Relaxed structures: Im-3m Ra(110) on Pnma PtSi(011)

4 cells of Ra(110) on 2 of PtSi(011), with [1-1-1] along [11-1]; the film is strained by +3.9% and −1.9% in the plane and −0.3% along its normal. The learned potential PET-MAD placed the film on the substrate, for up to three pairs of terminations. DFT then relaxed up to 6 Å on each side of the interface, with the rest of the substrate held and the rest of the film rigid, and the same atoms of each slab alone.

The interface (Pt32Ra16Si32), relaxed in r2SCAN+rVV10:
80
Lattice="5.6106 6.9418 0 -5.6106 6.9418 0 0 0 38.4" pbc="T T F"
Si -0.97 3.049 7.063
Si -1.835 6.523 7.068
Si 3.775 6.523 7.068
Si -0.97 9.991 7.063
Pt -0.003 5.12 7.88
Pt -2.809 8.592 7.877
Pt 2.801 8.592 7.877
Pt -0.003 12.062 7.88
Pt -0.046 1.035 8.115
Pt -2.765 4.506 8.11
Pt 2.845 4.506 8.11
Pt -0.046 7.977 8.115
Si 1.015 3.086 8.841
Si -3.825 6.557 8.845
Si 1.785 6.558 8.845
Si 1.015 10.027 8.841
Si -1.032 4.788 9.996
Si -1.773 8.26 9.993
Si 3.838 8.26 9.993
Si -1.032 11.73 9.996
Pt -0.002 6.839 10.866
Pt -2.805 10.31 10.863
Pt 2.805 10.31 10.863
Pt -0.002 13.781 10.866
Pt 0.022 2.785 11.127
Pt -2.829 6.256 11.125
Pt 2.782 6.256 11.125
Pt 0.022 9.727 11.127
Si 0.995 4.842 12.001
Si -3.8 8.313 12.001
Si 1.81 8.313 12.001
Si 0.995 11.784 12.001
Si -1.804 3.136 13.074
Si -0.999 6.608 13.075
Si 4.578 6.61 13.07
Si -1.8 10.077 13.072
Pt -0.032 1.724 13.916
Pt -2.788 5.194 13.935
Pt -0.022 8.662 13.94
Pt 2.814 5.195 13.951
Pt 0.003 4.622 14.174
Pt -2.811 8.082 14.158
Pt 2.784 8.084 14.222
Pt -0.006 11.559 14.155
Si -4.595 6.665 15.031
Si 1.775 3.186 15.053
Si 1.037 6.656 15.131
Si 1.765 10.143 15.06
Si -1.045 1.388 16.238
Si -1.801 4.873 16.228
Si -0.99 8.342 16.237
Si 3.755 4.911 16.262
Pt 0.02 3.458 16.839
Pt -2.832 6.95 16.839
Pt 0 10.426 16.847
Pt 2.747 6.951 17.021
Pt -2.833 9.796 17.215
Pt 2.756 9.787 17.222
Pt 0.028 13.257 17.174
Pt -0.005 6.317 17.279
Si 0.936 1.462 18.047
Si -3.695 4.983 18.096
Si 1.794 4.904 18.179
Si 0.868 8.506 18.155
Ra -0.871 3.401 20.044
Ra -0.642 11.223 20.008
Ra -2.375 7.424 20.108
Ra 1.922 6.966 20.736
Ra 5.194 7.288 24.105
Ra 2.373 3.784 24.181
Ra -1.716 5.614 24.189
Ra 0.957 9.2 24.274
Ra -1.113 3.001 27.77
Ra 1.692 6.472 27.77
Ra -2.516 8.207 27.77
Ra 0.29 11.678 27.77
Ra 2.395 3.867 31.427
Ra -1.813 5.603 31.427
Ra 5.2 7.338 31.427
Ra 0.992 9.074 31.427

The strained slab of Im-3m Ra(110) alone (Ra16), relaxed in r2SCAN+rVV10:
16
Lattice="5.6106 6.9418 0 -5.6106 6.9418 0 0 0 25.6" pbc="T T F"
Ra -1.176 2.924 7.437
Ra 1.63 6.395 7.437
Ra -2.693 7.963 7.435
Ra 0.112 11.434 7.437
Ra 2.443 3.755 11.031
Ra -1.766 5.522 11.044
Ra 5.248 7.227 11.031
Ra 1.04 8.992 11.045
Ra -1.139 2.885 14.685
Ra 1.666 6.356 14.685
Ra -2.542 8.092 14.685
Ra 0.264 11.563 14.685
Ra 2.369 3.752 18.343
Ra -1.839 5.487 18.343
Ra 5.174 7.223 18.343
Ra 0.966 8.958 18.343
